Relaxed point defects in V2Mo2C3 (C2/m)

Each is one defect in a periodic cell, named by the atoms that it adds and removes. Nearby atoms may have rearranged, and its site needn't be the most stable one. Unless it was free, the lattice is the bulk crystal's, which may come from another functional.

One interstitial He atom (C27HeMo18V18), relaxed in r2SCAN with the lattice free:
64
Lattice="8.9519 0 5.0953 -3.1679 4.4638 -10.2626 6.3359 0 20.5253" pbc="T T T"
C 0.852 2.969 -5.137
Mo 1.85 2.963 -3.268
C 2.652 2.976 -1.266
V 6.255 2.982 -0.61
V 1.368 1.509 -0.536
C 0.008 2.969 -0.037
V 3.556 2.982 0.532
C 2.26 1.491 1.223
C 7.159 2.976 1.187
Mo 5.831 1.5 1.837
Mo 0.946 0 1.871
Mo 0.947 2.978 1.879
Mo 3.081 1.485 3.209
Mo 7.962 2.962 3.19
C 1.768 0 3.87
C 6.613 1.524 3.886
C 1.768 2.973 3.865
V 5.369 2.972 4.513
V 5.336 0 4.571
C 4.02 1.495 5.126
V 2.659 2.954 5.625
V 2.669 0 5.684
V 7.611 1.492 5.672
C 6.291 0 6.345
C 6.366 2.94 6.299
Mo 5.018 1.501 6.995
Mo 7.128 0 8.33
Mo 7.149 2.963 8.347
C 5.82 1.488 8.997
V 4.526 0 9.667
V 9.423 1.481 9.652
V 4.536 2.955 9.726
C 8.074 0 10.224
C 3.176 1.495 10.226
C 8.074 2.976 10.224
V 6.724 1.481 10.794
C 10.327 1.488 11.45
C 5.428 0 11.481
C 5.428 2.973 11.486
Mo 9.019 0 12.117
Mo 4.115 1.485 12.141
Mo 8.999 2.963 12.1
Mo 6.25 0 13.48
Mo 11.13 1.501 13.452
Mo 6.249 2.979 13.472
C 9.857 0 14.102
C 4.935 1.491 14.128
C 9.781 2.94 14.149
V 8.537 1.492 14.775
C 7.203 0 15.422
V 10.811 0 15.877
V 5.827 1.51 15.887
V 10.779 2.971 15.934
C 9.534 1.524 16.561
Mo 8.41 0 17.176
He 6.761 0 17.928
Mo 10.317 1.501 18.61
C 8.98 0 19.245
V 12.593 0 19.912
C 6.328 0 20.455
C 11.242 1.487 20.486
V 9.891 0 21.059
C 13.503 0 21.727
Mo 14.073 0 23.797
